Relaxed structures: Cmcm TaB(010) on F-43m BAs(110)

3 cells of TaB(010) on 2 of BAs(110), with [100] along [1-10]; the film is strained by +3.3% and +1.2% in the plane and −0.9% along its normal. The learned potential PET-MAD placed the film on the substrate, for up to three pairs of terminations. DFT then relaxed up to 6 Å on each side of the interface, with the rest of the substrate held and the rest of the film rigid, and the same atoms of each slab alone.

The interface (28 As, 46 B and 18 Ta atoms), relaxed in r2SCAN+rVV10:
92
Lattice="3.3803 0 0 0 9.5609 0 0 0 50.4" pbc="T T F"
As 3.377 1.116 7.622
As 3.377 5.897 7.622
B 1.687 2.119 8.149
B 1.687 6.899 8.149
B 3.379 4.776 9.448
B 3.379 9.556 9.448
As 1.69 3.611 9.464
As 1.69 8.392 9.464
As 0.003 1.188 11.15
As 0.003 5.969 11.15
B 1.693 2.383 11.167
B 1.693 7.164 11.167
B 0 0 12.842
As 1.69 3.585 12.842
B 0 4.78 12.842
As 1.69 8.366 12.842
As 0 1.195 14.532
B 1.69 2.39 14.532
As 0 5.976 14.532
B 1.69 7.171 14.532
B 0 0 16.222
As 1.69 3.585 16.222
B 0 4.78 16.222
As 1.69 8.366 16.222
As 0 1.195 17.913
B 1.69 2.39 17.913
As 0 5.976 17.913
B 1.69 7.171 17.913
B 0 0 19.603
As 1.69 3.585 19.603
B 0 4.78 19.603
As 1.69 8.366 19.603
As 0 1.195 21.293
B 1.69 2.39 21.293
As 0 5.976 21.293
B 1.69 7.171 21.293
B 0 0 22.983
As 1.69 3.585 22.983
B 0 4.78 22.983
As 1.69 8.366 22.983
As 0 1.195 24.673
B 1.69 2.39 24.673
As 0 5.976 24.673
B 1.69 7.171 24.673
B 0 4.724 26.347
As 1.69 8.415 26.323
B 0 0.045 26.394
As 1.69 3.534 26.382
As 3.38 6.007 27.934
B 1.69 7.146 27.888
As 0 1.177 28.2
B 1.69 2.399 28.165
As 1.689 8.136 29.64
As 1.689 3.819 29.711
B 3.379 5.16 29.768
B 3.38 9.346 29.838
Ta 3.379 7.268 31.653
Ta 3.379 0.948 31.825
Ta 3.379 4.053 31.771
B 1.689 2.464 32.625
B 1.689 5.688 32.562
B 1.689 8.879 32.597
B 1.689 7.274 33.517
B 1.689 0.894 33.59
B 1.689 4.08 33.563
Ta 3.379 2.495 34.324
Ta 3.379 5.687 34.257
Ta 3.379 8.851 34.277
Ta 1.689 0.896 36.116
Ta 1.689 4.093 36.116
Ta 1.689 7.266 36.104
B 3.379 2.491 36.825
B 3.379 5.678 36.825
B 3.379 8.865 36.825
B 3.379 0.898 37.876
B 3.379 4.085 37.876
B 3.379 7.272 37.876
Ta 1.689 2.492 38.579
Ta 1.689 5.679 38.579
Ta 1.689 8.866 38.579
Ta 0.001 0.897 40.388
Ta 0.001 4.084 40.388
Ta 0.001 7.271 40.388
B 1.69 2.493 41.121
B 1.69 5.68 41.121
B 1.69 8.867 41.121
B 1.689 0.898 42.136
B 1.689 4.085 42.136
B 1.689 7.272 42.136
Ta 3.379 2.489 42.822
Ta 3.379 5.676 42.822
Ta 3.379 8.863 42.822

The strained slab of Cmcm TaB(010) alone (18 B and 18 Ta atoms), relaxed in r2SCAN+rVV10:
36
Lattice="3.3803 0 0 0 9.5609 0 0 0 24" pbc="T T F"
Ta 3.377 0.886 6.516
Ta 3.377 4.073 6.515
Ta 3.377 7.259 6.516
B 1.687 2.479 7.183
B 1.687 5.666 7.183
B 1.687 8.853 7.183
B 1.687 0.886 8.221
B 1.687 4.073 8.221
B 1.687 7.26 8.221
Ta 3.377 2.48 8.925
Ta 3.377 5.667 8.925
Ta 3.377 8.854 8.925
Ta 1.687 0.886 10.769
Ta 1.687 4.073 10.769
Ta 1.687 7.26 10.769
B 3.377 2.479 11.477
B 3.377 5.666 11.477
B 3.377 8.853 11.477
B 3.377 0.886 12.528
B 3.377 4.073 12.528
B 3.377 7.26 12.528
Ta 1.687 2.48 13.231
Ta 1.687 5.667 13.231
Ta 1.687 8.854 13.231
Ta 3.379 0.885 15.04
Ta 3.379 4.072 15.04
Ta 3.379 7.259 15.04
B 1.688 2.481 15.773
B 1.688 5.668 15.773
B 1.688 8.855 15.773
B 1.687 0.886 16.788
B 1.687 4.073 16.788
B 1.687 7.26 16.788
Ta 3.377 2.477 17.474
Ta 3.377 5.664 17.474
Ta 3.377 8.851 17.474

The interface (28 As, 46 B and 18 Ta atoms), relaxed in r2SCAN+rVV10:
92
Lattice="3.3803 0 0 0 9.5609 0 0 0 50.4" pbc="T T F"
As 3.377 1.116 7.666
As 3.377 5.897 7.666
B 1.687 2.119 8.193
B 1.687 6.899 8.193
As 1.69 3.611 9.507
B 3.379 4.776 9.492
As 1.69 8.392 9.507
B 3.379 9.556 9.492
As 0.003 1.188 11.193
B 1.693 2.383 11.21
As 0.003 5.969 11.193
B 1.693 7.164 11.21
B 0 0 12.885
As 1.69 3.585 12.885
B 0 4.78 12.885
As 1.69 8.366 12.885
As 0 1.195 14.575
B 1.69 2.39 14.575
As 0 5.976 14.575
B 1.69 7.171 14.575
B 0 0 16.266
As 1.69 3.585 16.266
B 0 4.78 16.266
As 1.69 8.366 16.266
As 0 1.195 17.956
B 1.69 2.39 17.956
As 0 5.976 17.956
B 1.69 7.171 17.956
B 0 0 19.646
As 1.69 3.585 19.646
B 0 4.78 19.646
As 1.69 8.366 19.646
As 0 1.195 21.336
B 1.69 2.39 21.336
As 0 5.976 21.336
B 1.69 7.171 21.336
B 0 0 23.026
As 1.69 3.585 23.026
B 0 4.78 23.026
As 1.69 8.366 23.026
As 0 1.195 24.716
B 1.69 2.39 24.716
As 0 5.976 24.716
B 1.69 7.171 24.716
As 1.68 3.594 26.384
B 0.007 4.79 26.427
As 1.702 8.357 26.393
B 3.376 9.542 26.405
B 1.59 2.334 27.993
As 3.283 1.181 28.087
As 0.104 5.991 28.145
B 1.796 7.162 28.072
As 1.798 3.542 29.613
As 1.596 8.392 29.695
B 0.045 4.733 29.792
B 0.084 0.16 29.883
B 0.714 0.973 31.397
B 0.774 4.234 31.358
B 0.906 7.38 31.469
Ta 2.606 5.84 31.913
Ta 2.409 2.514 31.96
Ta 2.543 8.966 32.032
Ta 0.822 4.175 33.704
Ta 0.817 0.988 33.8
Ta 0.826 7.375 33.808
B 2.514 2.591 34.442
B 2.516 5.761 34.426
B 2.513 8.961 34.497
B 2.514 4.175 35.513
B 2.517 0.987 35.569
B 2.516 7.363 35.567
Ta 0.826 2.591 36.255
Ta 0.826 5.76 36.254
Ta 0.824 8.956 36.28
Ta 2.515 0.988 38.056
Ta 2.515 4.175 38.056
Ta 2.515 7.362 38.056
B 0.825 2.581 38.757
B 0.825 5.768 38.757
B 0.825 8.955 38.757
B 0.826 0.986 39.848
B 0.826 4.173 39.848
B 0.826 7.36 39.848
Ta 2.516 2.58 40.499
Ta 2.516 5.767 40.499
Ta 2.516 8.954 40.499
Ta 0.825 0.986 42.405
Ta 0.825 4.173 42.405
Ta 0.825 7.36 42.405
B 2.516 2.579 42.764
B 2.516 5.766 42.764
B 2.516 8.953 42.764

The strained slab of Cmcm TaB(010) alone (18 B and 18 Ta atoms), relaxed in r2SCAN+rVV10:
36
Lattice="3.3803 0 0 0 9.5609 0 0 0 25.6" pbc="T T F"
B 0.833 0.951 7.124
B 0.833 4.138 7.124
B 0.833 7.325 7.124
Ta 2.523 2.544 7.542
Ta 2.523 5.731 7.542
Ta 2.523 8.918 7.542
Ta 0.833 0.951 9.443
Ta 0.833 4.138 9.443
Ta 0.833 7.325 9.443
B 2.523 2.544 10.069
B 2.523 5.731 10.069
B 2.523 8.918 10.069
B 2.523 0.951 11.202
B 2.523 4.138 11.202
B 2.523 7.325 11.202
Ta 0.833 2.544 11.9
Ta 0.833 5.731 11.9
Ta 0.833 8.918 11.9
Ta 2.523 0.951 13.701
Ta 2.523 4.138 13.701
Ta 2.523 7.325 13.701
B 0.833 2.544 14.401
B 0.833 5.731 14.401
B 0.833 8.918 14.401
B 0.833 0.95 15.493
B 0.833 4.137 15.493
B 0.833 7.324 15.493
Ta 2.524 2.543 16.143
Ta 2.524 5.73 16.143
Ta 2.524 8.917 16.143
Ta 0.833 0.949 18.05
Ta 0.833 4.136 18.05
Ta 0.833 7.323 18.05
B 2.524 2.543 18.409
B 2.524 5.73 18.409
B 2.524 8.917 18.409
